Relaxed structures: amorphous Si59Al35Y6 oxynitride with 50% N

A learned potential made each cell by melting and quenching, and DFT then relaxed it at 0 K.

A cell of the glass, with its volume free (Al14N29O30Si24Y3), relaxed in r2SCAN+rVV10:
100
Lattice="10.3822 0 0 0 10.3822 0 0 0 10.3822" pbc="T T T"
Y 8.066 1.767 0.032
N 3.615 1.575 0.17
O 9.786 7.62 0.537
N 1.292 3.776 0.583
O 3.962 4.621 0.6
Si 10.127 4.526 0.741
O 1.615 8.694 0.687
O 4.144 9.399 0.69
N 6.747 8.433 0.911
Si 5.246 5.571 0.967
O 2.19 6.519 0.99
O 6 2.87 1.148
Si 5.829 9.897 1.095
N 8.648 3.923 1.205
Si 2.462 4.822 1.213
Si 0.731 7.324 1.436
Al 3.238 8.057 1.514
O 4.615 6.981 1.573
Al 3.512 0.505 1.754
O 0.176 5.712 1.871
Y 8.881 9.346 1.877
N 7.96 1.012 2.184
O 2.153 1.331 2.37
N 6.256 5.431 2.377
Al 6.358 7.409 2.459
N 5.255 0.188 2.597
Si 7.806 4.549 2.573
Al 6.193 1.891 2.657
O 2.706 4.805 2.807
N 0.401 7.915 3.054
N 2.966 8.944 3.16
O 10.241 2.369 3.3
Si 8.681 1.85 3.469
O 8.547 5.68 3.483
O 7.69 8.36 3.498
N 7.583 3.17 3.645
Al 10.173 6.168 3.597
Si 1.297 1.699 3.652
N 5.095 2.758 3.934
Si 1.494 8.911 4.019
Al 5.175 5.745 4.137
N 5.394 7.607 4.065
Al 4.531 9.492 4.118
N 0.896 0.153 4.418
Si 2.29 4.589 4.354
N 2.247 2.841 4.582
N 0.879 5.39 4.81
O 3.703 0.56 4.935
N 8.587 0.895 4.865
Si 3.842 2.202 4.861
Si 6.404 3.341 4.929
Si 6.781 8.216 4.87
O 3.584 5.46 5.032
O 6.22 4.902 5.206
Si 9.959 0.292 5.525
O 1.459 8.312 5.654
N 6.169 9.6 5.681
O 7.419 7.234 5.966
O 9.569 9.197 6.139
Al 7.303 0.68 6.161
N 6.576 2.342 6.29
O 3.97 2.654 6.461
Si 0.644 5.415 6.512
O 4.051 8.199 6.51
Al 3.616 6.436 6.689
O 0.2 1.17 6.768
Si 0.289 8.199 6.824
Y 2.542 0.711 6.994
N 10.322 4.004 7.028
N 9.849 6.664 7.051
Si 5.206 9.221 7.136
O 1.979 6.061 7.206
Si 8.068 6.616 7.271
Si 5.285 2.162 7.369
N 4.769 0.509 7.649
O 4.809 5.562 7.582
O 7.954 0.321 7.716
Si 0.362 2.541 7.745
N 7.541 5.093 7.807
N 1.876 2.303 8.319
Al 9.07 4.282 8.326
Si 5.946 4.902 8.498
N 0.259 8.735 8.528
Al 8.702 9.51 8.645
N 8.029 7.686 8.694
N 5.483 8.635 8.717
N 5.568 3.132 8.83
O 2.693 9.727 8.827
O 9.459 2.633 8.88
Al 9.754 7.103 9.237
Al 4.413 10.18 9.368
O 9.879 5.343 9.624
Si 6.509 7.673 9.642
Si 1.31 9.615 9.681
N 6.071 5.961 9.918
Al 1.911 2.16 10.117
N 5.999 0.649 10.234
O 8.823 10.11 10.25
O 0.911 0.653 10.309
Si 5.153 2.207 10.298

A cell of the glass, with its volume free (Al14N30O29Si25Y2), relaxed in r2SCAN+rVV10:
100
Lattice="10.5181 0 0 0 10.5181 0 0 0 10.5181" pbc="T T T"
N 7.171 8.874 0.133
O 0.369 4.313 0.519
Si 0.849 2.601 0.733
N 6.429 3.969 0.759
N 4.51 8.576 0.933
Si 6.14 2.297 1.022
O 2.387 3.052 1.081
N 8.607 5.749 1.056
Si 6.089 8.14 1.323
Al 7.737 10.104 1.406
O 7.444 1.349 1.504
Si 7.12 5.204 1.617
O 2.357 5.765 1.637
Si 1.372 7.09 1.552
N 0.075 1.645 1.826
N 4.703 2.186 1.879
O 1.968 8.556 1.891
N 6.174 6.629 2.074
O 10.471 7.331 2.204
Al 3.562 9.049 2.395
O 3.066 0.24 2.55
Al 8.957 1.58 2.563
O 6.658 9.145 2.583
Al 9.174 6.356 2.808
Y 3.318 4.078 2.938
N 8.886 10.247 2.943
Y 0.83 10.315 2.884
Si 4.209 1.224 3.196
N 7.405 4.969 3.325
O 8.594 2.614 3.837
Si 6.175 6.088 3.762
Si 7.849 9.192 3.843
N 9.969 5.123 3.905
O 4.706 5.366 4.023
O 5.473 0.6 4.072
N 3.867 8.656 4.094
Si 8.635 4.159 4.23
N 8.629 7.713 4.178
N 3.608 2.138 4.495
N 1.876 3.965 4.57
N 1.466 6.831 4.732
Si 0.866 5.243 4.858
O 1.021 1.344 5.079
Al 10.369 7.768 5.07
Si 2.553 8.156 5.094
N 1.037 9.249 5.059
Si 2.195 2.545 5.399
N 6.367 6.544 5.423
N 6.966 9.279 5.42
Al 5.179 1.752 5.498
Al 4.869 9.391 5.526
O 5.578 3.57 5.822
O 8.216 4.217 5.806
Al 4.973 5.312 5.82
Si 0.576 0.065 6.025
Si 7.576 7.632 5.963
O 7.082 1.769 6.23
O 0.322 5.168 6.397
Si 7.072 3.385 6.535
O 9.249 7.294 6.511
N 3.614 8.291 6.511
N 9.449 10.308 6.538
Al 7.661 0.126 6.553
O 4.855 0.444 6.682
N 3.707 5.474 7.033
N 2.442 2.586 7.108
Si 3.321 7.018 7.562
N 1.122 0.175 7.665
O 9.938 3.132 7.697
Si 0.011 4.674 7.843
O 1.68 7.216 7.865
N 7.423 7.785 7.945
O 6.859 3.958 7.991
Al 2.986 4.127 7.981
Si 9.062 7.273 8.217
Si 10.066 10.167 8.153
O 6.97 10.421 8.186
Si 2.031 1.448 8.406
Al 5.069 0.666 8.57
O 1.424 4.712 8.701
N 9.523 5.713 8.833
N 10.107 8.562 8.859
Si 6.763 8.991 8.969
O 5.073 9.346 9.001
O 9.248 0.738 9.07
Si 9.788 2.29 9.105
O 3.938 7.12 9.126
Si 1.188 7.986 9.181
N 3.424 1.141 9.272
N 0.886 2.089 9.624
Al 6.967 3.376 9.582
O 3.541 4.103 9.719
O 2.332 9.04 9.716
N 5.823 1.919 9.882
Si 3.893 8.56 9.889
N 8.777 3.273 10.034
Si 9.379 4.843 10.404
O 1.199 6.851 10.406
Al 3.862 2.444 10.481
Al 2.041 4.929 10.458

A cell of the glass, with its volume free (Al15N30O30Si24Y3), relaxed in r2SCAN+rVV10:
102
Lattice="10.5515 0 0 0 10.5515 0 0 0 10.5515" pbc="T T T"
N 5.302 9.409 0.02
O 8.127 7.975 0.142
O 4.967 4.359 0.311
O 2.293 5.018 0.273
O 0.156 7.595 0.259
Si 3.821 5.49 0.53
O 7.18 3.021 0.557
N 1.805 10.183 0.551
Y 9.476 3.027 0.988
O 8.778 5.517 0.971
Si 1.498 1.199 1.087
Si 5.97 3.642 1.439
N 6.088 7.58 1.747
O 9.239 9.651 1.739
O 2.705 2.019 1.816
Al 7.742 8.616 1.821
N 0.085 1.312 2.03
Al 5.069 9.288 2.049
N 3.944 5.903 2.131
Y 0.819 8.94 2.131
N 5.335 2.43 2.4
N 6.602 4.953 2.356
Si 8.217 5.504 2.524
Si 9.316 0.515 2.709
Si 5.549 6.262 2.686
N 8.207 1.902 2.839
N 6.792 9.923 2.793
Si 3.865 1.786 2.891
N 4.247 0.145 3.126
N 3.435 8.255 3.051
Al 6.465 1.222 3.152
Si 2.819 6.68 3.187
O 1.111 6.774 3.212
N 9.357 4.486 3.288
N 8.399 6.896 3.623
O 1.608 9.981 3.946
Si 8.564 3.133 3.988
Si 3.191 9.663 3.951
Al 10.225 6.107 4.237
N 9.152 10.236 4.223
O 3.401 2.441 4.307
O 3.115 5.584 4.341
O 5.745 6.531 4.296
Si 7.495 9.884 4.398
Si 7.158 7.08 4.929
O 6.736 0.743 5.022
O 9.786 2.536 4.975
O 7.323 3.53 4.951
O 0.753 4.706 5.198
N 6.887 8.684 5.402
Si 2.313 5.186 5.637
O 3.775 9.489 5.631
Y 10.458 0.462 5.811
Si 3.142 2.266 5.888
Si 10.349 3.632 6.069
N 10.178 7.02 6.094
N 2.074 1.019 6.175
O 2.224 6.601 6.391
N 2.868 3.895 6.463
Al 5.43 8.958 6.526
O 1.234 9.133 6.467
Al 7.179 4.109 6.62
N 7.341 6.296 6.557
Si 2.57 10.094 6.684
Al 6.971 0.961 6.797
N 9.153 4.54 6.849
Si 1.036 7.56 6.928
N 4.444 2.092 7.013
Si 9.046 6.267 7.107
O 0.214 2.626 7.247
O 8.668 0.384 7.251
O 7.157 2.543 7.528
N 5.501 4.67 7.509
N 4.848 7.546 7.501
Si 4.133 3.682 7.61
Si 5.928 6.289 7.707
N 5.876 10.286 7.752
Al 4.404 0.825 8.278
N 3.06 9.931 8.329
Al 9.664 3.52 8.474
N 1.611 7.629 8.617
Al 3.488 7.899 8.645
N 9.347 6.821 8.761
Si 9.038 0.418 8.899
O 3.223 3.524 9.003
N 10.156 9.695 9.147
O 8.075 4.345 9.155
N 0.425 4.55 9.274
O 6.544 6.546 9.29
Al 7.244 2.694 9.357
Al 1.459 9.558 9.441
N 9.081 2.012 9.451
Si 6.167 10.373 9.522
O 5.635 1.432 9.567
Al 0.593 6.334 9.563
O 7.752 10.363 9.729
Si 1.816 3.775 9.799
Si 9.503 8.259 9.82
Al 8.121 5.927 9.927
O 4.063 6.848 10.109
O 1.241 2.396 10.466
Al 5.734 7.644 10.484

A cell of the glass, with its volume free (Al15N29O30Si24Y2), relaxed in r2SCAN+rVV10:
100
Lattice="10.3729 0 0 0 10.3729 0 0 0 10.3729" pbc="T T T"
Si 8.755 0.541 0.05
N 7.655 1.889 0.096
O 6.981 4.566 0.232
Si 7.51 6.281 0.265
Si 10.031 4.766 0.421
Si 2.713 5.536 0.364
O 0.154 8.301 0.368
O 2.929 10.337 0.431
N 6.118 7.142 0.532
Al 3.87 8.813 0.493
Al 5.967 1.385 0.843
N 3.404 7.032 0.79
Al 4.585 3.8 1.328
N 8.874 5.883 1.337
O 1.311 1.62 1.5
O 2.732 4.286 1.515
N 9.266 0.094 1.703
N 10.238 3.596 1.671
Si 10.29 9.006 1.767
Si 2.318 0.492 1.89
Al 4.97 6.93 1.95
O 5.774 2.67 2.078
O 4.503 8.877 2.172
Al 10.133 1.801 2.339
O 1.407 9.555 2.417
Y 7.551 3.896 2.491
Si 1.339 4.107 2.45
N 5.284 5.109 2.476
O 6.355 0.252 2.597
Si 9.689 6.381 2.847
N 3.551 0.916 2.992
N 0.899 5.66 2.995
N 9.817 8.05 3.092
Al 8.032 0.368 3.215
O 8.498 2.068 3.187
Si 4.859 10.165 3.152
O 2.034 3.235 3.61
O 5.017 7.065 3.864
O 0.502 1.103 4.007
Si 4.968 5.359 4.091
N 8.743 5.534 4.148
Al 3.27 2.224 4.334
Al 2.013 6.074 4.374
O 2.557 7.792 4.46
Y 0.65 9.238 4.639
O 3.488 5.148 4.71
N 4.803 9.612 4.736
Si 4.135 8.094 4.817
O 8.567 10.032 4.78
O 10.091 3.323 5.301
N 6.121 4.825 5.251
Si 0.469 1.906 5.428
Si 9.829 4.919 5.427
Si 7.547 5.785 5.418
O 4.634 1.795 5.495
N 0.817 5.9 5.72
O 7.074 7.289 5.817
O 2.088 2.23 5.857
Al 4.149 0.172 6.188
O 4.471 7.635 6.327
Si 8.66 0.11 6.373
N 10.289 0.732 6.533
N 8.592 5.166 6.642
O 2.724 9.511 6.564
O 7.422 1.081 6.732
Al 5.471 4.623 7.008
Si 5.945 7.43 7.021
Al 5.892 1.886 7.115
Si 1.365 5.787 7.317
Si 2.451 2.896 7.436
O 8.935 9.13 7.352
N 4.065 3.456 7.506
O 1.475 4.189 7.608
N 4.795 0.606 7.907
Si 2.729 8.473 7.886
N 6.482 8.756 7.942
N 5.683 6.108 7.973
O 0.011 6.397 8.115
N 2.412 6.834 8.058
Si 8.942 5.609 8.244
Al 0.728 0.442 8.262
N 6.381 3.346 8.308
N 2.116 1.617 8.439
Si 8.021 8.54 8.607
O 1.311 9.071 8.579
Si 5.369 9.664 8.796
N 4.056 8.582 9
Si 4.725 3.533 9.103
N 8.205 6.882 9.12
N 9.126 4.256 9.321
O 9.968 0.869 9.47
Al 3.498 1.106 9.453
Al 4.834 6.63 9.544
Al 0.9 7.352 9.472
Si 7.625 3.377 9.575
O 8.07 9.534 9.872
N 4.178 4.896 9.982
N 4.532 2.352 10.308
N 1.072 5.632 10.338
O 5.495 10.178 10.36

A cell of the glass, with its volume free (Al14N30O29Si25Y2), relaxed in r2SCAN+rVV10:
100
Lattice="10.4429 0 0 0 10.4429 0 0 0 10.4429" pbc="T T T"
Al 4.347 1.699 0.149
Si 2.691 3.842 0.092
N 4.397 4.094 0.229
N 6.294 1.604 0.33
N 7.958 7.146 0.312
Al 6.242 7.992 0.333
N 9.28 1.714 0.532
N 4.739 6.848 0.564
Si 7.815 0.845 0.784
Y 1.196 0.753 0.932
O 10.036 9.078 0.923
O 3.698 0.24 1.021
N 7.204 4.6 1.157
N 1.736 4.356 1.334
Al 0.034 4.864 1.419
Si 9.152 7.635 1.409
O 6.058 9.265 1.536
O 10.288 6.544 1.628
Al 5.576 3.701 1.772
Si 4.712 9.931 2.071
Si 4.408 7.072 2.19
O 7.951 0.447 2.419
O 1.341 2.231 2.632
N 3.9 2.972 2.59
Si 2.306 3.63 2.736
Si 7.922 4.372 2.657
O 3.883 8.603 2.718
O 9.57 4.017 2.802
O 3.404 6.012 2.849
O 5.883 6.946 2.875
N 8.47 8.205 2.875
O 0.508 10.362 3.042
Al 9.275 9.806 3.108
N 5.152 0.544 3.331
N 6.706 3.47 3.383
O 8.127 5.757 3.604
Si 7.279 7.227 3.594
Si 4.074 1.785 3.829
Si 1.12 1.199 3.924
Al 6.913 0.321 3.967
N 1.696 4.464 4.137
N 2.695 0.93 4.42
Si 2.737 5.847 4.353
Al 10.391 3.786 4.528
O 2.069 7.335 4.661
O 8.727 10.266 4.725
N 10.31 1.969 4.766
O 4.814 2.657 5.043
Si 6.371 3.199 5.015
Y 3.669 9.415 5.137
O 4.01 5.72 5.317
N 7.04 7.138 5.254
Al 8.432 5.947 5.404
N 6.175 9.72 5.386
N 7.247 1.696 5.452
Si 9.039 1.197 5.578
N 9.284 4.346 5.961
Al 1.044 7.389 6.072
N 6.464 4.337 6.294
N 9.698 7.031 6.253
Si 6.431 8.288 6.271
Si 6.094 0.629 6.425
O 4.452 0.76 6.589
Al 4.854 5.09 6.665
O 1.494 9 6.704
O 4.816 8.126 6.76
O 9.633 0.918 7.073
N 1.519 5.896 7.061
O 3.525 3.867 7.169
Al 10.251 5.364 7.202
O 1.925 1.569 7.442
Al 3.58 2.091 7.388
Al 7.889 4.239 7.424
N 7.563 8.444 7.581
Si 8.93 7.429 7.756
Si 2.69 5.141 7.93
N 6.734 0.631 7.971
Si 0.457 1.363 8.037
N 8.705 5.744 8.328
N 4.153 5.999 8.343
Si 1.232 8.99 8.333
Al 4.236 7.95 8.484
N 10.119 8.239 8.715
Si 6.919 9.56 8.744
O 4.776 2.12 8.814
O 10.423 2.751 8.752
N 7.741 3.052 8.83
O 2.621 8.503 8.952
Si 6.456 1.943 9.056
N 0.598 0.028 9.179
O 2.017 4.512 9.236
O 6.423 5.495 9.319
N 5.552 8.843 9.329
Si 9.164 2.916 9.813
Si 9.649 9.493 9.78
Si 4.902 5.551 9.91
N 8.044 9.988 10.001
Si 7.869 5.5 10.171
O 2.604 2.192 10.361
O 9.437 4.476 10.432

A cell of the glass, with its volume free (Al15N30O30Si24Y3), relaxed in r2SCAN+rVV10:
102
Lattice="10.6082 0 0 0 10.6082 0 0 0 10.6082" pbc="T T T"
O 1.042 1.295 0.119
Si 0.522 2.848 0.172
N 8.65 6.965 0.271
Al 10.605 10.587 0.283
N 4.338 2.655 0.548
O 0.753 5.877 0.55
Al 2.498 6.51 0.536
O 9.534 2.846 0.6
N 6.891 1.184 0.72
N 7.074 9.172 0.691
N 3.709 5.225 1.01
Si 7.442 7.618 1.259
N 1.49 3.412 1.421
Si 3.196 3.661 1.388
Si 5.346 1.638 1.523
O 4.794 0.008 1.615
Al 10.018 6.328 1.551
Si 7.7 10.474 1.606
O 6.146 6.689 1.759
N 9.48 10.316 1.817
N 3.409 7.524 2.05
Si 4.573 6.145 2.154
O 9.012 5.219 2.469
N 0.484 7.508 2.639
O 8.243 7.841 2.737
Al 9.794 8.716 2.858
Al 4.245 9.453 2.935
N 5.689 2.308 3.074
Si 1.526 2.844 3.054
N 3.193 3.209 3.07
Si 9.969 0.715 3.18
O 8.969 1.939 3.164
Al 9.306 3.676 3.214
Si 2.084 7.601 3.213
O 7.236 10.535 3.172
N 1.048 1.131 3.255
O 2.391 9.321 3.575
N 4.976 5.269 3.65
Si 4.611 3.507 3.917
Y 7.338 6.023 3.916
Si 6.307 0.974 4.024
N 0.396 3.672 3.973
O 5.086 8.249 4.056
N 10.234 9.884 4.264
Si 1.347 10.419 4.28
O 7.942 3.954 4.389
N 4.857 0.076 4.471
O 2.583 6.785 4.523
Al 4.403 6.522 5.101
N 6.831 1.579 5.516
Si 4.991 9.269 5.516
N 4.333 3.039 5.559
Si 7.893 2.915 5.672
Si 0.155 3.69 5.65
O 1.726 0.035 5.806
O 10.079 5.175 5.846
O 6.137 6.422 5.809
Al 9.684 8.969 5.83
N 8.574 7.418 5.864
Al 4.949 1.374 6.006
N 9.517 2.549 6.117
O 0.363 7.701 6.168
O 4.024 8.096 6.18
N 6.476 9.031 6.429
O 3.696 5.448 6.524
N 1.591 3.685 6.601
Si 9.853 6.534 6.636
Si 7.059 7.461 6.648
Si 3.336 3.856 6.662
O 7.254 3.915 6.835
Y 2.317 7.193 6.975
N 4.548 10.592 7.103
N 9.847 10.113 7.233
Si 0.972 10.494 7.296
Al 9.587 1.403 7.577
Si 5.88 9.805 7.808
N 0.8 1.39 8.005
N 1.967 9.325 8.014
Si 1.553 2.88 8.146
N 3.305 2.997 8.268
N 9.893 6.357 8.331
O 7.314 7.271 8.267
Si 7.199 3.495 8.373
O 8.346 2.32 8.622
O 5.829 2.774 8.766
Al 3.565 10.034 8.78
O 7.002 10.423 8.793
O 5.069 9.009 9.065
Y 8.758 8.996 9.163
Al 8.302 6.129 9.275
N 2.084 6.925 9.337
Si 4.41 2.39 9.435
N 0.788 3.782 9.359
O 7.496 4.633 9.434
Al 0.646 5.636 9.392
O 4.482 0.75 9.593
Si 1.698 8.592 9.552
O 9.212 0.383 9.923
O 0.226 8.977 10.186
Al 5.83 10.226 10.335
Al 8.362 1.858 10.356
O 2.807 9.413 10.371
